Relaxed point defects in AsSb2Ga3 (Cmc21)

Each is one defect in a periodic cell, named by the atoms that it adds and removes. Nearby atoms may have rearranged, and its site needn't be the most stable one. Unless it was free, the lattice is the bulk crystal's, which may come from another functional.

One interstitial As atom (As9Ga24Sb16, charge +2, atomic moments summing to 0.6 μB), loosely relaxed in r2SCAN+rVV10:
49
Lattice="0 -7.2571 6.9157 0 -7.2571 -6.9157 12.5753 0 0" pbc="T T T"
As 2.452 -7.625 -5.991
As 6.307 -9.709 -4.279
Sb 10.482 -9.648 -4.328
As 0.015 -6.104 -4.33
Sb 4.334 -5.987 -4.322
Sb 8.384 -6.012 -4.318
Sb 2.051 -9.705 -4.236
Ga 2.022 -4.917 -3.558
Ga 4.353 -8.512 -3.46
Ga 8.272 -8.497 -3.487
Ga 10.618 -4.89 -3.501
Ga 12.524 -8.336 -3.322
Ga 6.39 -4.653 -3.282
Sb 2.118 -12.134 -0.885
Sb 10.54 -12.104 -0.881
As 6.446 -11.945 -0.881
Sb 8.347 -8.462 -0.857
As 12.544 -8.436 -0.857
Sb 2.124 -5.005 -0.917
Sb 10.54 -4.865 -0.874
Sb 8.302 -1.194 -0.871
As 12.415 -1.188 -0.932
Sb 4.224 -8.492 -0.836
As 6.35 -4.78 -0.831
Sb 4.32 -1.215 -0.846
Ga 1.716 -2.572 -0.167
Ga 4.51 -13.121 -0.092
Ga 1.962 -9.6 -0.057
Ga 10.564 -9.619 -0.055
Ga 8.329 -13.227 -0.025
Ga 4.399 -6.001 -0.039
Ga 8.319 -5.987 -0.039
Ga 10.482 -2.387 -0.043
Ga 12.553 -13.463 0.104
Ga 12.568 -6.201 0.117
Ga 6.3 -9.747 0.163
Ga 6.342 -2.577 0.206
Sb 2.003 -9.668 2.579
As 6.253 -9.694 2.647
Sb 10.458 -9.672 2.57
As 12.557 -6.096 2.578
Sb 4.312 -6.021 2.589
Sb 8.391 -6.025 2.587
Ga 4.221 -8.525 3.355
Ga 8.252 -8.508 3.414
Ga 2.024 -5.096 3.401
Ga 10.602 -4.876 3.409
Ga 12.501 -8.348 3.519
Ga 6.365 -4.688 3.584

One interstitial Sb atom (As8Ga24Sb17, charge +1), loosely relaxed in r2SCAN+rVV10:
49
Lattice="0 -7.2571 6.9157 0 -7.2571 -6.9157 12.5753 0 0" pbc="T T T"
Sb 5.386 -7.22 -5.188
Sb 2.026 -9.724 -4.341
Sb 10.565 -9.65 -4.312
As 12.545 -6.15 -4.303
Sb 8.368 -6.103 -4.304
Ga 4.365 -8.926 -3.507
Ga 8.302 -8.634 -3.486
Ga 10.603 -4.954 -3.461
Ga 1.81 -4.847 -3.443
Ga 6.36 -4.632 -3.362
Ga 0.031 -8.362 -3.287
Sb 1.868 -12.077 -0.95
Sb 10.479 -12.149 -0.864
As 6.361 -12.039 -0.918
Sb 4.223 -8.555 -0.898
Sb 8.382 -8.521 -0.866
As 6.275 -4.897 -0.911
Sb 10.51 -4.857 -0.851
Sb 8.335 -1.275 -0.87
As 12.562 -8.43 -0.829
Sb 2.042 -4.891 -0.843
Sb 4.191 -1.281 -0.794
As 12.531 -1.181 -0.847
Ga 4.206 -13.032 -0.38
Ga 4.283 -6.054 -0.093
Ga 8.292 -6.03 -0.09
Ga 8.251 -13.312 -0.018
Ga 10.603 -9.658 -0.039
Ga 1.966 -9.6 0
Ga 1.917 -2.389 -0.045
Ga 10.565 -2.373 -0.024
Ga 6.307 -9.807 0.126
Ga 12.539 -6.198 0.129
Ga 6.33 -2.694 0.101
Ga 12.509 -13.483 0.152
Sb 4.045 -12.104 2.182
Sb 8.489 -6.107 2.54
Sb 10.566 -9.755 2.59
As 6.418 -9.629 2.606
As 12.531 -6.11 2.585
Sb 4.24 -6.046 2.568
As 6.452 -2.766 2.594
Sb 2.002 -9.554 2.666
Ga 1.943 -4.959 3.333
Ga 4.351 -8.521 3.387
Ga 8.413 -8.536 3.412
Ga 10.62 -4.863 3.422
Ga 12.504 -8.3 3.612
Ga 6.429 -4.948 3.561

One interstitial Sb atom (As8Ga24Sb17, charge +3), loosely relaxed in r2SCAN+rVV10:
49
Lattice="0 -7.2571 6.9157 0 -7.2571 -6.9157 12.5753 0 0" pbc="T T T"
Sb 2.157 -7.24 -5.764
As 6.304 -9.712 -4.314
Sb 10.465 -9.665 -4.339
As 12.525 -6.108 -4.319
Sb 4.349 -5.971 -4.301
Sb 8.358 -6.047 -4.34
Sb 2.055 -9.775 -4.242
Ga 4.345 -8.548 -3.478
Ga 8.259 -8.528 -3.482
Ga 1.979 -4.862 -3.512
Ga 10.528 -4.832 -3.47
Ga 12.501 -8.393 -3.308
Ga 6.472 -4.606 -3.257
Sb 2.036 -12.088 -0.876
As 6.381 -11.975 -0.91
Sb 10.369 -12.022 -0.929
Sb 4.233 -8.508 -0.855
Sb 8.338 -8.447 -0.862
Sb 2.081 -5.037 -0.9
Sb 10.532 -4.85 -0.855
Sb 4.258 -1.25 -0.874
Sb 8.357 -1.219 -0.883
As 12.544 -8.444 -0.849
As 6.312 -4.763 -0.832
As 12.564 -1.182 -0.85
Ga 4.448 -13.155 -0.133
Ga 4.371 -6.021 -0.062
Ga 8.284 -5.968 -0.06
Ga 1.957 -2.582 -0.113
Ga 12.32 -13.364 0.039
Ga 8.248 -13.267 -0.044
Ga 1.97 -9.561 -0.035
Ga 10.557 -9.57 -0.028
Ga 10.566 -2.361 -0.041
Ga 6.308 -9.774 0.132
Ga 12.536 -6.221 0.125
Ga 6.332 -2.532 0.159
As 6.28 -9.705 2.603
Sb 2.043 -9.637 2.588
Sb 10.497 -9.63 2.598
As 12.528 -6.109 2.588
Sb 4.286 -6.038 2.569
Sb 8.348 -6.035 2.56
Ga 4.286 -8.53 3.369
Ga 8.261 -8.507 3.408
Ga 1.997 -5.13 3.413
Ga 10.557 -4.894 3.367
Ga 6.326 -4.691 3.549
Ga 12.562 -8.335 3.58

One interstitial Sb atom (As8Ga24Sb17, charge -1), relaxed in r2SCAN+rVV10:
49
Lattice="0 -7.2571 6.9157 0 -7.2571 -6.9157 12.5753 0 0" pbc="T T T"
Sb 1.879 -8.131 -4.744
As 6.393 -9.613 -4.257
Sb 10.616 -9.629 -4.314
Sb 8.364 -6.034 -4.307
Sb 4.337 -5.862 -4.262
As 12.38 -5.887 -4.248
Ga 8.408 -8.519 -3.487
Ga 4.355 -8.418 -3.495
Ga 1.945 -4.926 -3.523
Ga 10.428 -4.711 -3.445
Ga 6.402 -4.631 -3.273
Ga 12.435 -8.165 -3.206
As 6.243 -12.008 -0.855
Sb 4.151 -8.48 -0.886
Sb 8.322 -8.417 -0.859
Sb 2.018 -4.878 -0.891
Sb 4.227 -1.213 -0.875
As 12.526 -1.121 -0.91
Sb 2.004 -12.124 -0.82
Sb 10.47 -12.081 -0.846
As 12.505 -8.384 -0.778
Sb 10.447 -4.781 -0.825
As 6.262 -4.749 -0.797
Sb 8.307 -1.168 -0.838
Ga 1.951 -2.354 -0.112
Ga 4.278 -13.21 -0.001
Ga 8.228 -13.186 -0.032
Ga 1.929 -9.611 -0.047
Ga 10.512 -9.591 -0.026
Ga 4.269 -5.989 -0.003
Ga 8.238 -5.936 0.007
Ga 10.563 -2.279 -0.04
Ga 6.255 -9.764 0.095
Ga 12.516 -6.122 0.134
Ga 12.514 -13.425 0.193
Ga 6.258 -2.511 0.196
Sb 3.251 -3.376 2.187
Sb 2.028 -9.663 2.606
As 6.422 -9.71 2.583
Sb 10.417 -9.54 2.595
Sb 4.333 -6.285 2.644
As 12.521 -6.102 2.6
Sb 8.33 -5.876 2.631
Ga 4.373 -8.747 3.431
Ga 8.249 -8.343 3.44
Ga 10.604 -4.842 3.446
Ga 1.992 -5.163 3.486
Ga 12.511 -8.329 3.556
Ga 6.195 -4.626 3.584

One interstitial Sb atom (As8Ga24Sb17, charge -3), loosely relaxed in r2SCAN+rVV10:
49
Lattice="0 -7.2571 6.9157 0 -7.2571 -6.9157 12.5753 0 0" pbc="T T T"
Sb 1.68 -6.537 -4.675
As 11.072 -6.467 -4.566
As 6.399 -9.817 -4.364
Sb 8.438 -6.097 -4.363
Sb 10.646 -9.739 -4.301
Sb 4.542 -6.06 -4.35
Sb 2.2 -9.784 -4.248
Ga 4.464 -8.556 -3.62
Ga 8.347 -8.599 -3.605
Ga 0.038 -8.164 -3.324
Ga 6.478 -4.744 -3.301
Ga 11.535 -4.476 -3.317
Ga 1.358 -4.416 -3.252
Sb 4.372 -8.475 -0.955
Sb 2.133 -12.132 -0.92
Sb 10.571 -12.087 -0.929
As 6.376 -12.022 -0.947
Sb 8.464 -8.479 -0.948
As 0.115 -8.33 -0.869
Sb 10.613 -4.825 -0.896
As 6.422 -4.743 -0.856
As 0.126 -1.156 -0.911
Sb 4.326 -1.198 -0.887
Sb 8.504 -1.193 -0.885
Sb 2.224 -4.794 -0.849
Ga 2.102 -9.608 -0.165
Ga 4.417 -13.201 -0.05
Ga 8.315 -13.204 -0.066
Ga 10.723 -9.582 -0.105
Ga 4.455 -5.993 -0.126
Ga 8.384 -5.996 -0.109
Ga 10.746 -2.358 -0.027
Ga 2.102 -2.325 0.042
Ga 6.42 -9.794 0.072
Ga 0.128 -6.092 0.134
Ga 6.417 -2.487 0.084
Ga 12.531 -13.482 0.22
Sb 2.225 -9.531 2.5
Sb 10.65 -9.531 2.539
Sb 4.42 -6.137 2.516
Sb 8.46 -6.096 2.531
As 6.452 -9.798 2.566
As 0.15 -6.009 2.594
Ga 4.503 -8.588 3.396
Ga 8.379 -8.55 3.395
Ga 2.238 -4.995 3.371
Ga 10.667 -4.946 3.369
Ga 0.155 -8.228 3.512
Ga 6.424 -4.771 3.511

One interstitial Sb atom (As8Ga24Sb17, charge +2, atomic moments summing to 0.5 μB), loosely relaxed in r2SCAN+rVV10:
49
Lattice="0 -7.2571 6.9157 0 -7.2571 -6.9157 12.5753 0 0" pbc="T T T"
Sb 2.164 -7.243 -5.797
As 6.302 -9.7 -4.297
Sb 10.48 -9.649 -4.348
As 12.516 -6.085 -4.322
Sb 4.409 -5.953 -4.281
Sb 8.361 -6.029 -4.333
Sb 2.061 -9.766 -4.241
Ga 4.346 -8.515 -3.48
Ga 8.269 -8.513 -3.491
Ga 2.018 -4.895 -3.543
Ga 10.526 -4.845 -3.46
Ga 12.516 -8.365 -3.32
Ga 6.449 -4.601 -3.238
Sb 2.05 -12.104 -0.869
As 6.385 -11.975 -0.91
Sb 10.408 -12.042 -0.923
Sb 4.24 -8.501 -0.853
Sb 8.335 -8.45 -0.866
As 12.545 -8.444 -0.852
Sb 2.081 -5.016 -0.918
Sb 4.229 -1.258 -0.871
Sb 8.321 -1.214 -0.871
As 12.495 -1.222 -0.914
Sb 10.504 -4.871 -0.844
As 6.319 -4.755 -0.808
Ga 4.471 -13.172 -0.084
Ga 4.363 -6.008 -0.059
Ga 1.901 -2.557 -0.123
Ga 10.526 -2.382 -0.058
Ga 12.345 -13.437 0.041
Ga 8.26 -13.256 -0.041
Ga 1.975 -9.569 -0.037
Ga 10.552 -9.583 -0.038
Ga 8.267 -5.982 -0.033
Ga 6.308 -9.776 0.141
Ga 12.545 -6.215 0.117
Ga 6.302 -2.53 0.177
Sb 2.043 -9.653 2.584
As 6.296 -9.686 2.614
Sb 10.465 -9.649 2.582
As 12.544 -6.114 2.584
Sb 4.296 -6.038 2.573
Sb 8.375 -6.018 2.579
Ga 4.285 -8.534 3.369
Ga 8.26 -8.486 3.418
Ga 2.009 -5.11 3.415
Ga 10.587 -4.875 3.373
Ga 12.529 -8.365 3.537
Ga 6.34 -4.682 3.549

One interstitial Sb atom (As8Ga24Sb17, charge -2, atomic moments summing to 0.5 μB), relaxed in r2SCAN+rVV10:
49
Lattice="0 -7.2571 6.9157 0 -7.2571 -6.9157 12.5753 0 0" pbc="T T T"
Sb 1.719 -6.501 -4.771
As 11.212 -6.497 -4.62
As 6.435 -9.803 -4.351
Sb 8.513 -6.041 -4.365
Sb 10.604 -9.754 -4.334
Sb 2.217 -9.732 -4.269
Sb 4.568 -6.074 -4.302
Ga 4.512 -8.572 -3.567
Ga 8.359 -8.535 -3.596
Ga 0.056 -8.267 -3.376
Ga 6.529 -4.727 -3.3
Ga 11.577 -4.488 -3.315
Ga 1.395 -4.425 -3.258
Sb 10.511 -12.058 -0.977
As 6.376 -12.02 -0.914
Sb 4.366 -8.496 -0.912
Sb 8.444 -8.472 -0.941
As 0.116 -8.337 -0.893
Sb 10.61 -4.85 -0.907
As 6.418 -4.754 -0.854
As 0.094 -1.188 -0.943
Sb 4.328 -1.201 -0.864
Sb 8.482 -1.208 -0.885
Sb 2.117 -12.13 -0.845
Sb 2.234 -4.807 -0.841
Ga 8.308 -13.225 -0.059
Ga 2.086 -9.591 -0.12
Ga 10.709 -9.562 -0.122
Ga 4.455 -6 -0.091
Ga 8.377 -5.996 -0.106
Ga 10.713 -2.377 -0.056
Ga 4.443 -13.222 -0.01
Ga 2.089 -2.323 0.005
Ga 12.446 -13.484 0.091
Ga 6.423 -9.797 0.108
Ga 0.13 -6.093 0.123
Ga 6.407 -2.509 0.103
Sb 10.638 -9.57 2.514
Sb 2.235 -9.507 2.523
Sb 8.435 -6.114 2.526
As 6.435 -9.774 2.591
Sb 4.396 -6.072 2.554
As 0.133 -6.016 2.59
Ga 10.635 -4.962 3.332
Ga 8.386 -8.565 3.399
Ga 4.499 -8.534 3.415
Ga 2.173 -4.966 3.427
Ga 0.13 -8.252 3.485
Ga 6.433 -4.749 3.544

One interstitial Ga atom (As8Ga25Sb16, charge +3), relaxed in r2SCAN+rVV10:
49
Lattice="0 -7.2571 6.9157 0 -7.2571 -6.9157 12.5753 0 0" pbc="T T T"
As 6.265 -9.683 -4.326
Sb 2.017 -9.65 -4.342
Sb 10.499 -9.629 -4.347
As 12.524 -6.118 -4.326
Sb 8.326 -6.01 -4.296
Sb 4.132 -6.012 -4.21
Ga 4.262 -8.591 -3.517
Ga 8.253 -8.555 -3.524
Ga 1.838 -4.81 -3.515
Ga 10.616 -4.819 -3.526
Ga 12.553 -8.333 -3.317
Ga 6.215 -4.703 -2.962
As 6.356 -12.042 -1.071
Sb 2.014 -12.078 -0.855
Sb 10.587 -12.076 -0.878
Sb 4.165 -8.476 -0.882
Sb 8.409 -8.435 -0.893
As 12.573 -8.385 -0.863
Sb 2.047 -4.839 -0.884
Sb 10.521 -4.843 -0.894
Sb 4.2 -1.277 -0.873
Sb 8.352 -1.281 -0.893
As 12.559 -1.15 -0.875
As 6.29 -4.803 -0.598
Ga 4.264 -13.26 -0.244
Ga 8.374 -13.278 -0.207
Ga 10.622 -9.596 -0.068
Ga 1.936 -2.354 -0.052
Ga 10.608 -2.364 -0.06
Ga 6.307 -9.71 -0.04
Ga 1.945 -9.594 -0.041
Ga 4.237 -6.002 -0.033
Ga 8.341 -5.977 -0.009
Ga 0.004 -13.464 0.138
Ga 12.573 -6.159 0.117
Ga 6.281 -2.484 0.143
Ga 6.198 -12.109 1.393
As 6.258 -9.781 2.627
Sb 1.99 -9.606 2.579
Sb 10.542 -9.619 2.555
Sb 4.132 -6.075 2.589
Sb 8.367 -6.067 2.611
As 12.541 -6.047 2.584
Ga 6.234 -4.731 3.296
Ga 4.243 -8.567 3.4
Ga 8.307 -8.575 3.384
Ga 1.938 -4.877 3.418
Ga 10.571 -4.858 3.406
Ga 12.546 -8.253 3.587

Sb in place of one Ga atom (As16Ga47Sb33, charge +2), loosely relaxed in r2SCAN+rVV10:
96
Lattice="0 -14.5142 0 -12.5753 -7.2571 0 0 -7.2571 -13.8314" pbc="T T T"
Ga -6.281 -24.296 -13.727
Ga -0.012 -20.672 -13.724
Ga -6.28 -17.031 -13.719
Ga -0.016 -13.415 -13.712
Sb -10.526 -16.947 -11.251
Sb -10.515 -24.182 -11.249
Sb -8.352 -20.566 -11.249
Sb -4.219 -20.565 -11.241
As -6.276 -17.008 -11.241
Sb -2.062 -16.939 -11.243
As -0.001 -13.369 -11.235
Sb -8.347 -13.312 -11.247
Sb -4.209 -13.318 -11.248
As -6.287 -9.723 -11.247
Sb -2.067 -9.685 -11.247
As -0.012 -6.12 -11.244
Ga -8.272 -15.824 -10.51
Ga -10.591 -12.189 -10.509
Ga -8.272 -23.071 -10.441
Ga -10.591 -19.451 -10.433
Ga -1.984 -19.44 -10.434
Ga -4.299 -15.819 -10.438
Ga -1.978 -12.184 -10.431
Ga -4.296 -8.555 -10.44
Ga -6.283 -19.259 -10.26
Ga -0.007 -15.619 -10.259
Ga -6.275 -11.988 -10.329
Ga -0.006 -8.369 -10.267
Sb -8.355 -22.963 -7.801
Sb -10.506 -19.37 -7.791
As -6.281 -19.31 -7.781
Sb -2.064 -19.346 -7.793
Sb -8.377 -15.919 -7.833
Sb -4.219 -15.738 -7.799
As -0.007 -15.663 -7.779
Sb -2.055 -12.098 -7.792
Sb -10.663 -12.031 -7.829
As -6.158 -11.947 -7.814
Sb -4.217 -8.469 -7.799
As -0.026 -8.42 -7.788
Ga -8.269 -20.469 -6.95
Ga -4.3 -20.481 -6.956
Ga -1.983 -16.847 -6.951
Sb -8.282 -13.241 -6.958
Ga -2.003 -9.601 -6.955
Ga -10.582 -24.032 -6.93
Ga -10.681 -16.888 -6.921
Ga -4.251 -13.261 -6.936
Ga -6.224 -17.08 -6.762
Ga -0.004 -13.413 -6.78
Ga -6.3 -9.701 -6.759
Ga -0.067 -6.208 -6.751
Sb -8.357 -20.564 -4.321
Sb -10.537 -16.955 -4.304
As -6.266 -17.013 -4.304
Sb -2.065 -16.941 -4.323
As -0.008 -13.371 -4.313
Sb -4.211 -13.322 -4.314
Sb -10.508 -9.656 -4.312
As -6.292 -9.717 -4.299
Sb -2.072 -9.683 -4.326
Sb -4.227 -6.053 -4.326
As -0.026 -6.125 -4.297
Sb -8.372 -13.322 -4.131
Ga -10.597 -19.467 -3.499
Ga -8.276 -15.909 -3.502
Ga -4.291 -15.822 -3.49
Ga -1.977 -12.177 -3.501
Ga -10.671 -12.137 -3.493
Ga -8.271 -8.54 -3.485
Ga -4.293 -8.548 -3.501
Ga -2.004 -4.924 -3.501
Ga -6.287 -19.27 -3.328
Ga -0.014 -15.617 -3.331
Ga -6.216 -11.955 -3.318
Ga -0.018 -8.376 -3.316
Sb -10.518 -19.355 -0.863
Sb -8.359 -15.728 -0.863
Sb -4.216 -15.722 -0.861
Sb -10.517 -12.095 -0.856
Sb -2.069 -12.095 -0.869
Sb -8.356 -8.472 -0.851
Sb -4.219 -8.464 -0.869
As -6.287 -4.78 -0.855
Sb -2.07 -4.839 -0.868
As -0.008 -1.152 -0.862
As -6.28 -12.034 -0.85
As -0.011 -8.41 -0.85
Ga -10.607 -16.85 -0.06
Ga -8.27 -13.216 -0.057
Ga -10.604 -9.583 -0.06
Ga -8.276 -5.959 -0.071
Ga -4.306 -5.962 -0.057
Ga -1.985 -2.337 -0.052
Ga -4.299 -13.22 -0.048
Ga -1.992 -9.594 -0.049

One interstitial Ga atom (As16Ga49Sb32, charge +1), relaxed in r2SCAN+rVV10:
97
Lattice="0 -14.5142 0 -12.5753 -7.2571 0 0 -7.2571 -13.8314" pbc="T T T"
Ga -6.285 -24.298 -13.729
Ga -0.009 -20.682 -13.709
Ga -6.287 -17.035 -13.704
Ga -0.009 -13.424 -13.728
Sb -10.512 -24.197 -11.251
Sb -8.344 -20.575 -11.261
Sb -4.229 -20.569 -11.253
Sb -2.066 -16.933 -11.261
As -0.008 -13.38 -11.253
Sb -4.218 -13.313 -11.252
As -6.288 -9.736 -11.254
As -6.288 -16.997 -11.227
Sb -10.515 -16.947 -11.245
Sb -8.34 -13.315 -11.242
Sb -2.069 -9.685 -11.243
As -0.009 -6.122 -11.232
Ga -10.591 -19.464 -10.466
Ga -1.994 -19.438 -10.464
Ga -10.588 -12.196 -10.464
Ga -8.268 -23.078 -10.436
Ga -8.28 -15.82 -10.441
Ga -4.301 -15.814 -10.431
Ga -1.98 -12.191 -10.435
Ga -4.306 -8.559 -10.438
Ga -6.289 -19.254 -10.26
Ga -0.002 -15.629 -10.264
Ga -6.271 -11.986 -10.282
Ga -0.001 -8.378 -10.263
Sb -8.348 -23.001 -7.794
Sb -10.519 -19.457 -7.826
As -6.309 -19.307 -7.782
Sb -2.16 -19.319 -7.831
Sb -8.347 -15.753 -7.784
Sb -4.23 -15.726 -7.792
As -0.009 -15.687 -7.785
Sb -10.521 -12.075 -7.811
Sb -2.061 -12.107 -7.794
As -6.234 -12.014 -7.805
Sb -4.222 -8.473 -7.8
As -0.007 -8.43 -7.776
Ga -10.593 -24.093 -6.961
Ga -8.27 -20.506 -6.966
Ga -4.346 -20.498 -6.966
Ga -10.602 -16.984 -7.005
Ga -2 -16.837 -6.966
Ga -8.207 -13.182 -7.007
Ga -4.289 -13.229 -6.969
Ga -2 -9.608 -6.966
Ga -0.117 -6.103 -6.868
Ga -6.273 -17.061 -6.791
Ga -0.024 -13.443 -6.799
Ga -6.278 -9.775 -6.802
Ga -10.432 -14.474 -5.738
Sb -8.329 -20.586 -4.331
Sb -10.51 -17.027 -4.302
As -6.275 -17.011 -4.321
Sb -2.067 -16.93 -4.337
As -0.004 -13.384 -4.327
Sb -8.279 -13.268 -4.299
Sb -4.198 -13.325 -4.336
Sb -10.51 -9.663 -4.329
As -6.275 -9.725 -4.332
Sb -2.081 -9.696 -4.334
Sb -4.229 -6.056 -4.336
As -0.024 -6.097 -4.329
Ga -10.575 -19.549 -3.473
Ga -8.253 -15.831 -3.51
Ga -4.3 -15.82 -3.507
Ga -1.971 -12.195 -3.506
Ga -10.583 -12.147 -3.493
Ga -8.261 -8.57 -3.505
Ga -4.299 -8.547 -3.507
Ga -2.023 -4.903 -3.494
Ga -6.282 -19.259 -3.334
Ga -0.007 -15.629 -3.336
Ga -6.185 -11.944 -3.31
Ga -0.019 -8.391 -3.347
Sb -8.358 -15.735 -0.879
Sb -4.218 -15.727 -0.876
Sb -10.513 -12.102 -0.861
Sb -2.062 -12.104 -0.873
Sb -8.351 -8.478 -0.87
Sb -4.225 -8.469 -0.874
As -0.002 -8.418 -0.874
As -6.286 -4.784 -0.863
Sb -2.072 -4.845 -0.865
As -0.004 -1.16 -0.862
Sb -10.508 -19.369 -0.847
As -6.28 -12.035 -0.849
Ga -10.597 -16.853 -0.061
Ga -8.269 -13.229 -0.07
Ga -4.301 -13.224 -0.057
Ga -10.594 -9.592 -0.056
Ga -1.99 -9.595 -0.068
Ga -8.262 -5.973 -0.051
Ga -4.308 -5.967 -0.056
Ga -1.986 -2.338 -0.051

Ga in place of one Sb atom (As16Ga49Sb31, charge -2), relaxed in r2SCAN+rVV10:
96
Lattice="0 -14.5142 0 -12.5753 -7.2571 0 0 -7.2571 -13.8314" pbc="T T T"
Ga -12.562 -27.908 -13.703
Ga -6.288 -24.315 -13.698
Ga -6.311 -17.025 -13.703
Ga 0.001 -13.402 -13.71
Ga -8.25 -13.206 -13.658
Sb -10.512 -24.243 -11.222
Sb -8.365 -20.561 -11.238
Sb -4.234 -20.557 -11.237
As -6.314 -16.983 -11.225
Sb -10.462 -16.901 -11.229
Sb -2.065 -16.926 -11.237
As -0.001 -13.362 -11.231
Ga -8.355 -13.292 -11.244
Sb -4.268 -13.269 -11.229
As -6.279 -9.767 -11.221
Sb -2.059 -9.678 -11.236
As -0.001 -6.079 -11.227
Ga -8.271 -23.082 -10.458
Ga -4.316 -15.792 -10.464
Ga -8.239 -15.587 -10.522
Ga -10.43 -12.314 -10.52
Ga -10.601 -19.406 -10.444
Ga -1.988 -19.438 -10.44
Ga -2.004 -12.196 -10.447
Ga -4.314 -8.556 -10.447
Ga -12.549 -22.881 -10.273
Ga -6.295 -19.232 -10.266
Ga -12.557 -15.605 -10.285
Ga -6.491 -12.078 -10.31
Sb -8.356 -22.985 -7.799
Sb -2.067 -19.352 -7.791
Sb -10.511 -19.342 -7.791
As -6.291 -19.283 -7.778
As -12.573 -15.655 -7.788
Sb -8.353 -15.713 -7.839
Sb -4.231 -15.717 -7.804
As -0.002 -15.662 -7.783
Sb -10.512 -12.093 -7.838
Sb -2.073 -12.093 -7.793
As -6.29 -12.031 -7.797
Sb -4.229 -8.465 -7.796
Ga -10.597 -24.125 -6.978
Ga -8.275 -20.478 -6.97
Ga -4.309 -20.473 -6.97
Ga -10.574 -16.825 -6.977
Ga -1.995 -16.84 -6.975
Ga -8.28 -13.213 -6.981
Ga -4.324 -13.209 -6.968
Ga -1.984 -9.582 -6.976
Ga -6.314 -17.015 -6.807
Ga -12.555 -13.394 -6.807
Ga -0.003 -13.404 -6.805
Ga -6.293 -9.797 -6.801
As -12.574 -20.617 -4.321
Sb -8.355 -20.559 -4.331
As -6.292 -16.989 -4.323
Sb -10.508 -16.933 -4.333
Sb -2.066 -16.928 -4.327
As -12.574 -13.362 -4.319
Sb -8.354 -13.3 -4.332
Sb -4.223 -13.303 -4.323
Sb -10.508 -9.669 -4.334
As -6.292 -9.727 -4.32
Sb -2.065 -9.671 -4.328
Sb -4.227 -6.043 -4.328
Ga -10.593 -19.431 -3.483
Ga -8.272 -15.8 -3.497
Ga -4.308 -15.807 -3.5
Ga -10.587 -12.175 -3.504
Ga -1.982 -12.177 -3.504
Ga -8.273 -8.552 -3.484
Ga -4.306 -8.547 -3.499
Ga -1.984 -4.922 -3.506
Ga -12.57 -22.872 -3.332
Ga -6.287 -19.239 -3.326
Ga -12.569 -15.618 -3.333
Ga -6.292 -11.984 -3.338
Sb -10.47 -19.371 -0.854
As -12.571 -15.66 -0.854
Sb -8.356 -15.731 -0.856
Sb -4.227 -15.721 -0.861
Sb -10.509 -12.084 -0.866
Sb -2.063 -12.091 -0.866
As -6.289 -12.026 -0.86
Sb -4.228 -8.457 -0.86
As -12.569 -8.4 -0.853
Sb -8.353 -8.414 -0.859
As -6.312 -4.792 -0.864
Sb -2.069 -4.836 -0.868
Ga -10.599 -16.867 -0.03
Ga -8.273 -13.22 -0.049
Ga -4.307 -13.211 -0.047
Ga -10.573 -9.575 -0.036
Ga -1.988 -9.582 -0.048
Ga -4.319 -5.943 -0.037
Ga -1.981 -2.327 -0.047
